Relaxed surfaces of Hf2TaRu5B2 (P4/mbm)

Miller indices refer to the conventional cell with roughly a = 9.5 Å, c = 3.1 Å. A slab's termination, or an adsorbate's site, needn't be the most stable one. Unless it was free, the lattice is the bulk crystal's, which may come from another functional.

A (001) slab (12 B, 12 Hf, 30 Ru and 6 Ta atoms), relaxed in r2SCAN with the first 30 atoms held:
60
Lattice="9.4118 0 0 0 9.4118 0 0 0 22.7086" pbc="T T F"
Ta 0 0 6.288
B 5.862 1.156 6.303
Hf 3.142 1.564 6.271
Hf 7.848 3.142 6.271
B 1.156 3.55 6.303
Ta 4.706 4.706 6.288
B 8.255 5.862 6.303
Hf 1.564 6.27 6.271
Hf 6.27 7.848 6.271
B 3.55 8.255 6.303
Ru 7.383 0.669 7.666
Ru 0.669 2.028 7.666
Ru 5.375 2.677 7.666
Ru 2.677 4.037 7.666
Ru 6.734 5.375 7.666
Ru 4.037 6.734 7.666
Ru 8.743 7.383 7.666
Ru 2.028 8.743 7.666
Ru 4.706 0 7.785
Ru 0 4.706 7.785
Ta 0 0 9.333
B 5.845 1.14 9.333
Hf 3.051 1.655 9.333
Hf 7.756 3.051 9.333
B 1.14 3.566 9.333
Ta 4.706 4.706 9.333
B 8.272 5.845 9.333
Hf 1.655 6.361 9.333
Hf 6.361 7.756 9.333
B 3.566 8.272 9.333
Ru 4.706 0 10.791
Ru 7.371 0.672 10.761
Ru 0.672 2.04 10.761
Ru 5.378 2.665 10.761
Ru 2.665 4.034 10.761
Ru 0 4.706 10.791
Ru 6.746 5.378 10.761
Ru 4.034 6.746 10.761
Ru 8.74 7.371 10.761
Ru 2.04 8.74 10.761
Ta 0 0 12.399
B 5.844 1.138 12.353
B 1.138 3.568 12.353
Ta 4.706 4.706 12.399
B 8.274 5.844 12.353
B 3.568 8.274 12.353
Hf 3.03 1.676 12.473
Hf 7.736 3.03 12.473
Hf 1.676 6.382 12.473
Hf 6.382 7.736 12.473
Ru 4.706 0 13.675
Ru 7.378 0.643 13.697
Ru 0.643 2.034 13.697
Ru 5.349 2.672 13.697
Ru 2.672 4.062 13.697
Ru 0 4.706 13.675
Ru 6.74 5.349 13.697
Ru 4.062 6.74 13.697
Ru 8.768 7.378 13.697
Ru 2.034 8.768 13.697

A (001) slab (12 B, 12 Hf, 30 Ru and 6 Ta atoms), relaxed in r2SCAN with the first 30 atoms held:
60
Lattice="9.4118 0 0 0 9.4118 0 0 0 22.7086" pbc="T T F"
Ru 7.379 0.634 6.429
Ru 0.634 2.033 6.429
Ru 5.34 2.673 6.429
Ru 2.673 4.072 6.429
Ru 6.739 5.34 6.429
Ru 4.072 6.739 6.429
Ru 8.778 7.379 6.429
Ru 2.033 8.778 6.429
Ru 4.706 0 6.451
Ru 0 4.706 6.451
Ta 0 0 7.75
Hf 3.028 1.678 7.681
Hf 7.734 3.028 7.681
Ta 4.706 4.706 7.75
Hf 1.678 6.384 7.681
Hf 6.384 7.734 7.681
B 5.843 1.137 7.776
B 1.137 3.569 7.776
B 8.275 5.843 7.776
B 3.569 8.275 7.776
Ru 4.706 0 9.333
Ru 7.361 0.662 9.333
Ru 0.662 2.051 9.333
Ru 5.368 2.655 9.333
Ru 2.655 4.043 9.333
Ru 0 4.706 9.333
Ru 6.757 5.368 9.333
Ru 4.043 6.757 9.333
Ru 8.749 7.361 9.333
Ru 2.051 8.749 9.333
Ta 0 0 10.768
B 5.844 1.138 10.796
Hf 3.051 1.655 10.767
Hf 7.756 3.051 10.767
B 1.138 3.568 10.796
Ta 4.706 4.706 10.768
B 8.273 5.844 10.796
Hf 1.655 6.361 10.767
Hf 6.361 7.756 10.767
B 3.568 8.273 10.796
Ru 4.706 0 12.362
Ru 0 4.706 12.362
Ru 7.386 0.67 12.465
Ru 0.67 2.026 12.465
Ru 5.376 2.68 12.465
Ru 2.68 4.036 12.465
Ru 6.732 5.376 12.465
Ru 4.036 6.732 12.465
Ru 8.742 7.386 12.465
Ru 2.026 8.742 12.465
Ta 0 0 13.832
B 5.867 1.161 13.805
Hf 3.124 1.582 13.837
Hf 7.83 3.124 13.837
B 1.161 3.545 13.805
Ta 4.706 4.706 13.832
B 8.25 5.867 13.805
Hf 1.582 6.288 13.837
Hf 6.288 7.83 13.837
B 3.545 8.25 13.805

A (001) slab with F added as an adsorbate (12 B, 1 F, 12 Hf, 30 Ru and 6 Ta atoms), relaxed in r2SCAN with the first 30 atoms held:
61
Lattice="9.4118 0 0 0 9.4118 0 0 0 22.7086" pbc="T T F"
Ru 7.379 0.634 6.429
Ru 0.634 2.033 6.429
Ru 5.34 2.673 6.429
Ru 2.673 4.072 6.429
Ru 6.739 5.34 6.429
Ru 4.072 6.739 6.429
Ru 8.778 7.379 6.429
Ru 2.033 8.778 6.429
Ru 4.706 0 6.451
Ru 0 4.706 6.451
Ta 0 0 7.75
Hf 3.028 1.678 7.681
Hf 7.734 3.028 7.681
Ta 4.706 4.706 7.75
Hf 1.678 6.384 7.681
Hf 6.384 7.734 7.681
B 5.843 1.137 7.776
B 1.137 3.569 7.776
B 8.275 5.843 7.776
B 3.569 8.275 7.776
Ru 4.706 0 9.333
Ru 7.361 0.662 9.333
Ru 0.662 2.051 9.333
Ru 5.368 2.655 9.333
Ru 2.655 4.043 9.333
Ru 0 4.706 9.333
Ru 6.757 5.368 9.333
Ru 4.043 6.757 9.333
Ru 8.749 7.361 9.333
Ru 2.051 8.749 9.333
Ta 0 0 10.76
B 5.839 1.146 10.797
Hf 3.058 1.666 10.766
Hf 7.745 3.057 10.766
B 1.147 3.572 10.797
Ta 4.706 4.706 10.781
B 8.265 5.839 10.797
Hf 1.667 6.355 10.766
Hf 6.354 7.746 10.766
B 3.573 8.266 10.797
Ru 4.706 0 12.353
Ru 0 4.706 12.351
Ru 7.386 0.671 12.458
Ru 0.671 2.026 12.457
Ru 5.371 2.682 12.481
Ru 2.682 4.041 12.48
Ru 6.73 5.37 12.48
Ru 4.041 6.729 12.481
Ru 8.741 7.385 12.457
Ru 2.026 8.74 12.458
Ta 0 0 13.817
B 5.873 1.158 13.792
Hf 3.119 1.569 13.828
Hf 7.843 3.119 13.828
B 1.157 3.54 13.791
B 8.254 5.872 13.791
Hf 1.569 6.293 13.828
Hf 6.294 7.842 13.828
B 3.539 8.254 13.792
Ta 4.706 4.706 13.942
F 4.706 4.706 15.842

A (001) slab with F added as an adsorbate (12 B, 1 F, 12 Hf, 30 Ru and 6 Ta atoms), relaxed in r2SCAN with the first 30 atoms held:
61
Lattice="9.4118 0 0 0 9.4118 0 0 0 22.7086" pbc="T T F"
Ru 7.379 0.634 6.429
Ru 0.634 2.033 6.429
Ru 5.34 2.673 6.429
Ru 2.673 4.072 6.429
Ru 6.739 5.34 6.429
Ru 4.072 6.739 6.429
Ru 8.778 7.379 6.429
Ru 2.033 8.778 6.429
Ru 4.706 0 6.451
Ru 0 4.706 6.451
Ta 0 0 7.75
Hf 3.028 1.678 7.681
Hf 7.734 3.028 7.681
Ta 4.706 4.706 7.75
Hf 1.678 6.384 7.681
Hf 6.384 7.734 7.681
B 5.843 1.137 7.776
B 1.137 3.569 7.776
B 8.275 5.843 7.776
B 3.569 8.275 7.776
Ru 4.706 0 9.333
Ru 7.361 0.662 9.333
Ru 0.662 2.051 9.333
Ru 5.368 2.655 9.333
Ru 2.655 4.043 9.333
Ru 0 4.706 9.333
Ru 6.757 5.368 9.333
Ru 4.043 6.757 9.333
Ru 8.749 7.361 9.333
Ru 2.051 8.749 9.333
Ta 9.408 0.012 10.782
B 5.862 1.137 10.804
Hf 3.043 1.666 10.764
Hf 7.77 3.044 10.777
B 1.129 3.555 10.817
Ta 4.7 4.707 10.766
B 8.276 5.841 10.788
Hf 1.654 6.351 10.779
Hf 6.364 7.762 10.759
B 3.566 8.271 10.782
Ru 4.704 0.007 12.333
Ru 0 4.711 12.389
Ru 6.722 5.378 12.441
Ru 8.737 7.383 12.42
Ru 2.03 8.751 12.426
Ru 7.398 0.651 12.494
Ru 0.672 2.01 12.508
Ru 5.386 2.683 12.465
Ru 2.682 4.039 12.481
Ru 4.024 6.743 12.455
B 5.865 1.157 13.779
Hf 3.129 1.571 13.823
Hf 7.817 3.106 13.824
B 1.17 3.552 13.783
Ta 4.694 4.738 13.823
B 8.207 5.879 13.779
Hf 6.253 7.826 13.823
B 3.56 8.285 13.796
Hf 1.515 6.428 13.929
Ta 0.089 9.219 13.935
F 0.73 7.93 15.415
